Relaxed point defects in PNb9O25 (I-4)

Each is one defect in a periodic cell, named by the atoms that it adds and removes. Nearby atoms may have rearranged, and its site needn't be the most stable one. Unless it was free, the lattice is the bulk crystal's, which may come from another functional.

P in place of one O atom (Nb27O74P4, charge +7), loosely relaxed in r2SCAN:
105
Lattice="0 0 -11.4702 7.8355 -7.8355 -5.7351 -7.8355 -7.8355 -5.7351" pbc="T T T"
O 0.018 -15.222 -21.199
Nb -1.707 -12.297 -19.215
Nb 1.72 -10.52 -19.152
O 0.103 -11.325 -19.081
O -0.934 -13.932 -18.994
O 2.725 -12.187 -19.03
O -4.641 -10.093 -17.884
P -5.44 -8.836 -17.479
O 6.115 -8.765 -17.442
Nb -2.54 -9.757 -17.254
O -0.958 -8.68 -17.254
O -1.9 -11.578 -17.234
O 2.279 -10.256 -17.179
Nb 4.312 -9.58 -17.209
O -4.3 -8.004 -16.881
O 0.077 -11.262 -15.497
O -2.648 -9.958 -15.391
Nb -1.635 -12.35 -15.259
Nb 1.725 -10.497 -15.314
O 3.83 -9.621 -15.278
O 2.451 -5.525 -15.321
O 2.687 -12.216 -15.156
O 0.994 -8.606 -15.23
O -1.038 -7.04 -15.163
O -3.891 -6.053 -15.221
Nb -1.708 -5.134 -15.204
O -0.801 -13.973 -15.06
P 0.008 -7.822 -14.354
O 6.049 -8.746 -13.687
O -1.787 -11.649 -13.496
O -0.763 -8.858 -13.512
O 0.803 -6.816 -13.523
O -4.348 -10.553 -13.403
O 2.249 -10.239 -13.351
Nb 4.389 -9.568 -13.39
Nb -2.662 -9.524 -13.385
O -6.11 -6.989 -13.359
Nb 2.702 -6.086 -13.403
O 4.314 -4.985 -13.362
O 1.671 -3.989 -13.375
O 3.518 -7.682 -13.339
Nb -4.496 -6.117 -13.346
O -2.275 -5.386 -13.313
O -3.45 -7.925 -13.248
O -0.749 -13.831 -12.012
Nb -1.746 -12.187 -11.558
O 0.107 -11.208 -11.527
Nb 1.709 -10.408 -11.488
O -2.411 -10.153 -11.522
O 2.344 -5.562 -11.484
Nb 1.487 -3.744 -11.457
O 2.53 -12.333 -11.416
O 3.94 -9.616 -11.437
O 1.072 -8.52 -11.368
O -0.905 -6.907 -11.352
O -3.896 -6.004 -11.411
Nb -1.94 -5.209 -11.441
O -0.292 -4.138 -11.353
O -2.78 -3.446 -11.357
O 1.232 -1.647 -10.944
P 0.062 -7.754 -10.498
O 4.432 -5.12 -9.759
O -0.762 -8.789 -9.735
O -1.714 -11.855 -9.632
O -4.321 -10.614 -9.578
Nb -2.638 -9.548 -9.6
O -3.489 -7.982 -9.6
O -6.125 -7.009 -9.588
O 0.835 -6.786 -9.605
O 1.95 -3.945 -9.594
O 2.251 -10.265 -9.546
Nb 4.429 -9.56 -9.526
O 3.501 -7.71 -9.486
Nb -4.51 -6.131 -9.485
Nb 2.754 -6.08 -9.483
O -2.349 -5.439 -9.505
O 6.091 -8.709 -9.253
O 0.859 -1.759 -7.886
O -0.108 -4.338 -7.821
Nb -0.045 -0.064 -7.799
O -2.336 -10.047 -7.741
Nb -1.716 -5.104 -7.722
Nb 1.769 -3.394 -7.655
O 3.822 -9.621 -7.616
O -1.066 -7.021 -7.552
O -3.922 -6.207 -7.576
O 2.471 -5.532 -7.64
O 0.903 -8.653 -7.461
O -2.817 -3.517 -7.539
O -6.276 -7.852 -6.866
P -0.049 -7.761 -6.696
O 0.744 -6.767 -5.854
Nb 7.598 -7.698 -5.761
O 4.411 -5.108 -5.817
O -0.158 -0.214 -5.829
O 3.503 -7.664 -5.661
Nb 2.658 -6.08 -5.706
Nb -4.155 -5.876 -5.683
O -2.259 -5.379 -5.693
O 1.741 -3.867 -5.747
Nb -0.028 -0.103 -4.043
O -0.124 -4.332 -3.823
O -2.782 -3.495 -3.772
Nb 1.764 -3.389 -3.817
O 0.885 -1.743 -3.553

P in place of one O atom (Nb27O74P4, charge -1), loosely relaxed in r2SCAN:
105
Lattice="0 0 -11.4702 7.8355 -7.8355 -5.7351 -7.8355 -7.8355 -5.7351" pbc="T T T"
O -0.798 -13.844 -19.117
Nb -1.655 -12.211 -19.129
O 0.133 -11.233 -19.141
Nb 1.788 -10.484 -19.128
O 2.705 -12.23 -19.049
O -1.859 -11.721 -17.253
O -0.717 -8.886 -17.274
O -4.385 -10.553 -17.233
O 2.242 -10.191 -17.179
Nb -2.67 -9.566 -17.187
Nb 4.374 -9.587 -17.172
O 6.013 -8.709 -17.178
O -3.447 -7.956 -17.168
O 0.148 -11.455 -15.632
O 1.353 -8.312 -15.363
O -0.941 -13.945 -15.34
Nb -1.717 -12.294 -15.334
O 2.705 -12.161 -15.274
Nb 1.613 -10.428 -15.258
O -2.41 -10.101 -15.317
O 3.904 -9.603 -15.263
O -7.706 -7.8 -15.285
O -3.884 -6.058 -15.274
O 2.46 -5.559 -15.311
O -0.98 -7.158 -15.107
P 0.261 -7.752 -14.403
O 0.834 -6.633 -13.525
O 4.397 -5.055 -13.456
O 0.032 -15.594 -13.379
O -1.737 -11.848 -13.406
O -4.375 -10.689 -13.43
O 2.43 -10.383 -13.394
Nb -2.741 -9.667 -13.375
Nb 4.416 -9.594 -13.368
P -0.194 -9.521 -13.415
O 6.045 -8.665 -13.372
O -3.305 -7.961 -13.363
Nb 7.819 -7.843 -13.379
O -5.953 -7.101 -13.379
Nb -4.411 -6.133 -13.363
O -2.253 -5.421 -13.363
O 1.8 -3.95 -13.39
O 3.477 -7.704 -13.313
Nb 2.765 -6.045 -13.333
Nb 1.621 -10.386 -11.566
Nb -1.755 -12.281 -11.455
O 2.704 -12.15 -11.455
O -2.445 -10.122 -11.484
O 3.846 -9.615 -11.457
O -7.705 -7.784 -11.466
O -3.874 -6.074 -11.451
O 2.424 -5.576 -11.471
Nb -1.766 -5.189 -11.492
O -0.15 -4.397 -11.509
Nb 1.718 -3.431 -11.472
O 0.799 -1.833 -11.49
Nb -0.025 -0.025 -11.466
O -0.933 -13.921 -11.395
O -0.984 -7.096 -11.407
O -2.763 -3.497 -11.418
O 0.142 -11.398 -11.278
O 1.209 -8.42 -11.157
P 0.025 -7.749 -10.449
O -0.741 -8.836 -9.688
O -1.829 -11.697 -9.557
O -4.395 -10.534 -9.614
Nb -2.656 -9.559 -9.55
Nb 4.378 -9.616 -9.568
O 5.994 -8.704 -9.605
O 0.658 -6.652 -9.588
O 4.325 -5.068 -9.633
O 1.743 -3.95 -9.571
O 2.237 -10.257 -9.543
O -3.447 -7.954 -9.545
O 3.43 -7.707 -9.48
O -6.043 -6.992 -9.522
Nb 2.663 -6.086 -9.518
Nb -4.468 -6.049 -9.545
O -2.26 -5.435 -9.544
O -2.424 -10.043 -7.668
O 2.437 -5.586 -7.654
Nb -1.779 -5.233 -7.667
O -0.126 -4.496 -7.668
O 3.879 -9.655 -7.632
O 1.016 -8.57 -7.558
O -3.884 -6.029 -7.632
O -2.654 -3.474 -7.568
Nb 1.656 -3.465 -7.648
O 0.792 -1.852 -7.629
O -1.116 -7.159 -7.526
P -0.022 -7.85 -6.699
O 0.7 -6.748 -5.911
O 3.468 -7.687 -5.758
O -6.043 -6.973 -5.758
O 4.317 -5.067 -5.774
Nb 2.63 -6.102 -5.7
Nb -4.467 -6.031 -5.721
O -2.255 -5.452 -5.707
O 1.743 -3.968 -5.744
O -0.133 -4.458 -3.851
Nb -1.75 -5.238 -3.839
O -2.725 -3.506 -3.783
Nb 1.734 -3.447 -3.823
O 0.762 -1.87 -3.792
Nb -0.022 -0.057 -3.824

P in place of one O atom (Nb27O74P4, charge +6, atomic moments summing to 0.6 μB), loosely relaxed in r2SCAN:
105
Lattice="0 0 -11.4702 7.8355 -7.8355 -5.7351 -7.8355 -7.8355 -5.7351" pbc="T T T"
O -0.812 -13.888 -19.192
Nb -1.725 -12.314 -19.181
O 2.758 -12.233 -19.132
O 0.105 -11.326 -19.148
Nb 1.726 -10.587 -19.15
O -4.302 -10.706 -17.277
O -0.76 -8.939 -17.296
O -1.786 -11.793 -17.229
O 2.216 -10.324 -17.206
Nb -2.595 -9.848 -17.183
Nb 4.402 -9.478 -17.205
O 6.029 -8.69 -17.217
O -3.507 -8.137 -17.195
O 0.11 -11.329 -15.362
Nb -1.696 -12.315 -15.254
Nb 1.743 -10.598 -15.339
O -2.4 -10.145 -15.298
O 3.854 -9.63 -15.279
O -3.88 -5.987 -15.346
O 2.383 -5.588 -15.313
O -0.828 -13.902 -15.199
O 2.779 -12.227 -15.191
O 1.114 -8.646 -15.168
O -1.03 -7.223 -15.199
Nb -1.658 -5.394 -15.193
P 0.065 -7.938 -14.327
Nb 4.281 -9.294 -13.475
O -0.678 -8.956 -13.469
O 5.959 -8.674 -13.504
O -3.328 -7.91 -13.458
O 0.734 -6.819 -13.532
O 4.342 -5.192 -13.466
O -1.785 -11.713 -13.391
O -4.372 -10.526 -13.414
Nb -2.647 -9.59 -13.36
Nb -4.426 -6.162 -13.366
O -2.287 -5.272 -13.399
O 1.775 -3.964 -13.406
O 2.25 -10.363 -13.297
O -6.01 -7.073 -13.321
Nb 2.59 -5.964 -13.342
O 3.331 -7.721 -13.095
O -0.898 -13.857 -11.465
Nb -1.792 -12.252 -11.482
O 0.172 -11.32 -11.478
Nb 1.545 -10.205 -11.492
O -2.417 -10.064 -11.488
O 3.916 -9.971 -11.459
O 7.572 -7.918 -11.459
O -3.881 -6.072 -11.462
O 2.312 -5.539 -11.493
Nb -1.792 -5.025 -11.488
O -0.179 -4.236 -11.503
Nb 1.693 -3.343 -11.486
O 1.051 -1.653 -11.464
Nb -0.011 -15.593 -11.443
O 0.952 -8.395 -11.379
O -1.132 -6.965 -11.351
O -2.871 -3.454 -11.42
P -0.116 -7.683 -10.477
O 3.286 -7.721 -9.792
O -0.775 -8.812 -9.694
O -1.803 -11.705 -9.59
O -4.393 -10.524 -9.639
O 2.231 -10.362 -9.632
O -6.02 -7.044 -9.637
O 0.65 -6.691 -9.618
Nb -4.413 -6.156 -9.568
Nb 2.608 -5.946 -9.552
O 4.342 -5.163 -9.611
O 1.783 -3.945 -9.578
O -0.039 -0.123 -9.552
Nb -2.665 -9.588 -9.527
Nb 4.288 -9.282 -9.456
Nb -7.794 -7.868 -9.539
O -2.288 -5.29 -9.533
O 5.944 -8.628 -9.422
O -3.39 -7.924 -9.399
Nb -1.661 -5.336 -7.755
O -2.391 -10.15 -7.687
O 3.855 -9.647 -7.655
O 2.388 -5.595 -7.672
O -0.138 -4.438 -7.742
O 1.023 -8.641 -7.559
O -3.882 -5.971 -7.568
Nb 1.734 -3.399 -7.637
O 0.768 -1.858 -7.576
Nb 0.014 -0.023 -7.613
O -1.086 -7.163 -7.475
O -2.651 -3.425 -7.166
P 0.018 -7.93 -6.665
O 0.715 -6.846 -5.844
O 4.307 -5.089 -5.798
O 1.711 -4.012 -5.756
O 3.385 -7.726 -5.716
O -6.112 -6.688 -5.727
Nb -4.314 -6.485 -5.734
Nb 2.609 -6.079 -5.71
O -2.323 -5.225 -5.714
P -3.181 -3.67 -5.711
O -2.668 -3.415 -4.257
Nb 1.727 -3.415 -3.866
O 0.736 -1.88 -3.892
O -0.152 -4.471 -3.755
O -0.013 -0.125 -1.9
